Relaxed structures: Pm-3m SrZrO3(100) on Fd-3m ZnGa2O4(100)

2 cells of SrZrO3(100) on 1 of ZnGa2O4(100), with [01-1] along [011]; the film is strained by +0.5% and +0.5% in the plane and +0.0% along its normal. The learned potential PET-MAD placed the film on the substrate, for up to three pairs of terminations. DFT then relaxed up to 6 Å on each side of the interface, with the rest of the substrate held and the rest of the film rigid, and the same atoms of each slab alone.

The strained slab of Pm-3m SrZrO3(100) alone (30 O, 10 Sr and 10 Zr atoms), relaxed in r2SCAN+rVV10:
50
Lattice="5.8848 0 0 0 5.8848 0 0 0 32" pbc="T T F"
O 0.073 0.408 6.665
Zr 1.548 1.84 6.901
O 0.131 3.351 6.904
Zr 4.536 4.816 6.9
O 3.018 0.354 6.965
O 3.069 3.296 7.085
Sr 4.534 1.836 8.722
Sr 1.542 4.83 8.713
O 1.361 1.674 8.842
O 4.741 4.957 8.842
O 2.743 3.625 10.781
O 3.357 0.697 10.878
Zr 1.56 1.841 10.91
O 5.665 3.006 10.914
Zr 4.53 4.804 10.911
O 0.432 0.052 11.017
O 1.574 1.856 12.947
Sr 4.516 1.856 12.947
Sr 1.574 4.798 12.947
O 4.516 4.798 12.947
O 0.102 0.384 15.017
O 3.045 0.384 15.017
Zr 1.574 1.856 15.017
O 0.102 3.327 15.017
O 3.045 3.327 15.017
Zr 4.516 4.798 15.017
O 1.574 1.856 17.087
Sr 4.516 1.856 17.087
Sr 1.574 4.798 17.087
O 4.516 4.798 17.087
O 0.102 0.384 19.157
O 3.045 0.384 19.157
Zr 1.574 1.856 19.157
O 0.102 3.327 19.157
O 3.045 3.327 19.157
Zr 4.516 4.798 19.157
O 1.499 1.743 21.21
Sr 4.61 1.996 21.159
O 4.442 4.685 21.21
Sr 1.667 4.939 21.159
O 0.105 0.339 23.245
O 3.048 3.281 23.245
O 3.001 0.321 23.264
Zr 1.603 1.876 23.316
O 0.059 3.264 23.264
Zr 4.545 4.818 23.316
Sr 4.694 2.03 25.068
Sr 1.752 4.972 25.068
O 1.385 1.647 25.335
O 4.327 4.589 25.335

The interface (18 Ga, 66 O, 10 Sr, 9 Zn and 10 Zr atoms), relaxed in r2SCAN+rVV10:
113
Lattice="5.8848 0 0 0 5.8848 0 0 0 53.76" pbc="T T F"
O 1.43 2.676 7.416
O 4.224 3.878 7.435
Ga 5.842 3.439 7.778
Zn 2.922 2.997 8.471
O 0.058 4.543 9.525
O 5.827 1.24 9.573
O 2.95 1.308 9.697
Ga 4.431 5.833 9.722
Ga 1.42 0.058 9.776
O 2.896 4.616 9.78
Zn 0.006 2.873 10.702
O 1.605 0.027 11.71
Ga 2.963 1.48 11.734
O 4.273 5.873 11.681
O 1.61 2.937 11.831
O 4.279 2.945 11.828
Ga 2.927 4.418 11.753
Zn 5.872 0.001 12.817
O 2.942 1.605 13.729
O 2.942 4.279 13.729
Ga 1.471 2.942 13.824
Ga 4.414 2.942 13.824
O 0 1.605 13.919
O 0 4.279 13.919
Zn 2.942 0 14.864
O 1.337 2.942 15.81
O 4.548 2.942 15.81
Ga 0 1.471 15.905
Ga 0 4.414 15.905
O 1.337 0 16
O 4.548 0 16
Zn 2.942 2.942 16.945
O 0 1.337 17.89
O 0 4.548 17.89
Ga 1.471 0 17.985
Ga 4.414 0 17.985
O 2.942 1.337 18.08
O 2.942 4.548 18.08
Zn 0 2.942 19.026
O 1.605 0 19.971
O 4.279 0 19.971
Ga 2.942 1.471 20.066
Ga 2.942 4.414 20.066
O 1.605 2.942 20.161
O 4.279 2.942 20.161
Zn 0.001 0.002 21.07
O 2.945 1.594 22.072
Ga 4.41 2.936 22.123
O 2.947 4.29 22.071
O 0.025 1.614 22.173
Ga 1.494 2.948 22.155
O 0.013 4.274 22.171
Zn 2.983 5.882 23.303
Ga 5.882 1.442 24.101
O 4.596 2.939 24.099
Ga 5.843 4.454 24.094
O 1.269 2.951 24.154
O 4.657 0.024 24.28
O 1.288 5.865 24.433
Zn 3.072 2.932 25.338
Ga 1.905 5.824 26.323
O 3.061 4.464 26.389
O 2.72 1.511 26.471
O 0.917 5.596 27.829
Sr 4.432 0.161 28.014
O 5.071 2.613 27.991
Sr 1.591 3.033 28.119
O 2.794 1.54 29.735
O 3.22 4.515 29.693
Zr 4.558 2.86 29.886
Zr 1.491 5.793 29.992
O 0.375 4.028 30.247
O 5.694 1.047 30.254
O 4.258 2.897 31.995
Sr 4.417 5.685 32.047
O 1.824 5.819 31.984
Sr 1.662 2.765 32.062
O 0.091 1.349 34.055
O 3.034 1.349 34.055
Zr 4.505 2.82 34.055
O 0.091 4.291 34.055
O 3.034 4.291 34.055
Zr 1.563 5.763 34.055
Sr 1.563 2.82 36.125
O 4.505 2.82 36.125
O 1.563 5.763 36.125
Sr 4.505 5.763 36.125
O 0.091 1.349 38.195
O 3.034 1.349 38.195
Zr 4.505 2.82 38.195
O 0.091 4.291 38.195
O 3.034 4.291 38.195
Zr 1.563 5.763 38.195
Sr 1.563 2.82 40.265
O 4.505 2.82 40.265
O 1.563 5.763 40.265
Sr 4.505 5.763 40.265
O 0.094 1.349 42.307
O 3.038 1.344 42.311
Zr 4.503 2.819 42.304
O 0.096 4.287 42.311
O 3.036 4.291 42.307
Zr 1.561 5.761 42.304
O 4.511 2.815 44.394
O 1.569 5.758 44.394
Sr 1.556 2.822 44.52
Sr 4.498 5.764 44.52
O 0.092 1.345 46.325
O 3.037 1.342 46.329
Zr 4.502 2.818 46.341
O 0.095 4.284 46.329
O 3.034 4.287 46.325
Zr 1.56 5.76 46.341

The strained slab of Pm-3m SrZrO3(100) alone (30 O, 10 Sr and 10 Zr atoms), relaxed in r2SCAN+rVV10:
50
Lattice="5.8848 0 0 0 5.8848 0 0 0 32" pbc="T T F"
O 4.904 2.643 6.794
O 1.186 5.584 6.794
Sr 4.645 0.133 6.978
Sr 1.446 3.076 6.978
O 2.753 1.657 8.614
O 3.338 4.6 8.616
Zr 4.531 2.882 8.781
Zr 1.559 5.824 8.781
O 5.676 1.041 9.035
O 0.414 3.984 9.036
Sr 1.655 2.79 10.933
O 4.288 2.869 10.858
Sr 4.436 5.735 10.934
O 1.801 5.815 10.858
O 0.102 1.359 12.922
O 3.044 1.359 12.922
Zr 4.515 2.83 12.922
O 0.102 4.301 12.922
O 3.044 4.301 12.922
Zr 1.573 5.772 12.922
Sr 1.573 2.83 14.993
O 4.515 2.83 14.993
O 1.573 5.772 14.993
Sr 4.515 5.772 14.993
O 0.102 1.359 17.063
O 3.044 1.359 17.063
Zr 4.515 2.83 17.063
O 0.102 4.301 17.063
O 3.044 4.301 17.063
Zr 1.573 5.772 17.063
Sr 1.573 2.83 19.133
O 4.515 2.83 19.133
O 1.573 5.772 19.133
Sr 4.515 5.772 19.133
O 0.104 1.359 21.175
O 3.049 1.354 21.178
Zr 4.514 2.829 21.172
O 0.106 4.296 21.178
O 3.047 4.301 21.175
Zr 1.571 5.771 21.172
O 4.521 2.825 23.262
O 1.579 5.768 23.262
Sr 1.567 2.831 23.387
Sr 4.509 5.774 23.387
O 0.103 1.355 25.192
O 3.048 1.352 25.196
Zr 4.513 2.828 25.209
O 0.105 4.294 25.196
O 3.045 4.297 25.192
Zr 1.571 5.77 25.209

The interface (18 Ga, 66 O, 10 Sr, 9 Zn and 10 Zr atoms), relaxed in r2SCAN+rVV10:
113
Lattice="5.8848 0 0 0 5.8848 0 0 0 53.76" pbc="T T F"
O 1.332 3.342 7.023
O 4.409 5.254 7.411
Ga 5.814 4.226 7.494
Zn 2.412 2.984 8.49
Ga 4.343 5.882 9.212
O 5.83 1.241 9.34
O 2.846 1.336 9.429
O 0.041 4.487 9.427
O 2.821 4.586 9.566
Ga 1.335 0.024 9.656
Zn 5.871 2.815 10.493
O 4.246 0.009 11.372
O 1.597 0.03 11.534
Ga 2.969 1.47 11.524
Ga 2.954 4.426 11.524
O 1.618 2.926 11.608
O 4.271 2.94 11.608
Zn 5.804 0 12.569
O 2.942 1.605 13.503
O 2.942 4.279 13.503
Ga 1.471 2.942 13.598
Ga 4.414 2.942 13.598
O 0 1.605 13.693
O 0 4.279 13.693
Zn 2.942 0 14.638
O 1.337 2.942 15.584
O 4.548 2.942 15.584
Ga 0 1.471 15.679
Ga 0 4.414 15.679
O 1.337 0 15.774
O 4.548 0 15.774
Zn 2.942 2.942 16.719
O 0 1.337 17.665
O 0 4.548 17.665
Ga 1.471 0 17.759
Ga 4.414 0 17.759
O 2.942 1.337 17.854
O 2.942 4.548 17.854
Zn 0 2.942 18.8
O 1.605 0 19.745
O 4.279 0 19.745
Ga 2.942 1.471 19.84
Ga 2.942 4.414 19.84
O 1.605 2.942 19.935
O 4.279 2.942 19.935
Zn 5.883 5.817 20.87
O 2.949 1.613 21.84
O 2.942 4.277 21.834
O 5.883 1.598 21.909
Ga 1.46 2.962 21.908
Ga 4.425 2.967 21.906
O 0.004 4.255 22.047
Zn 2.995 5.864 22.989
Ga 5.871 1.331 23.788
O 1.289 2.843 23.878
O 4.57 2.861 23.933
O 4.629 5.85 24.03
O 1.37 0.016 24.166
Ga 5.843 4.369 24.207
Zn 2.923 2.421 24.791
O 0.356 4.397 26.046
O 2.807 1.258 26.193
Ga 1.619 5.75 26.181
O 1.728 5.594 28.004
Zr 3.159 1.358 28.348
Zr 0.093 4.175 28.309
O 4.643 5.788 28.448
O 1.546 2.704 28.524
O 4.496 2.839 28.653
Sr 3.009 4.309 30.248
O 2.811 0.995 30.298
Sr 0.218 1.231 30.262
O 0.393 4.525 30.279
O 4.824 2.491 32.191
Zr 3.065 1.289 32.34
O 1.9 3.058 32.319
Zr 0.142 4.26 32.333
O 4.254 5.411 32.344
O 1.294 0.136 32.501
Sr 0.134 1.297 34.383
O 3.077 1.297 34.383
O 0.134 4.239 34.383
Sr 3.077 4.239 34.383
Zr 3.077 1.297 36.453
O 1.605 2.768 36.453
O 4.548 2.768 36.453
Zr 0.134 4.239 36.453
O 1.605 5.71 36.453
O 4.548 5.71 36.453
Sr 0.134 1.297 38.523
O 3.077 1.297 38.523
O 0.134 4.239 38.523
Sr 3.077 4.239 38.523
Zr 3.077 1.297 40.593
O 1.605 2.768 40.593
O 4.548 2.768 40.593
Zr 0.134 4.239 40.593
O 1.605 5.71 40.593
O 4.548 5.71 40.593
O 3.002 1.184 42.646
Sr 0.228 1.438 42.595
O 0.06 4.127 42.646
Sr 3.171 4.38 42.595
O 1.562 2.705 44.701
O 4.551 2.723 44.681
O 4.504 5.647 44.701
O 1.609 5.665 44.681
Zr 3.106 1.317 44.752
Zr 0.164 4.26 44.752
Sr 0.312 1.471 46.504
Sr 3.255 4.414 46.504
O 2.888 1.088 46.772
O 5.83 4.031 46.772
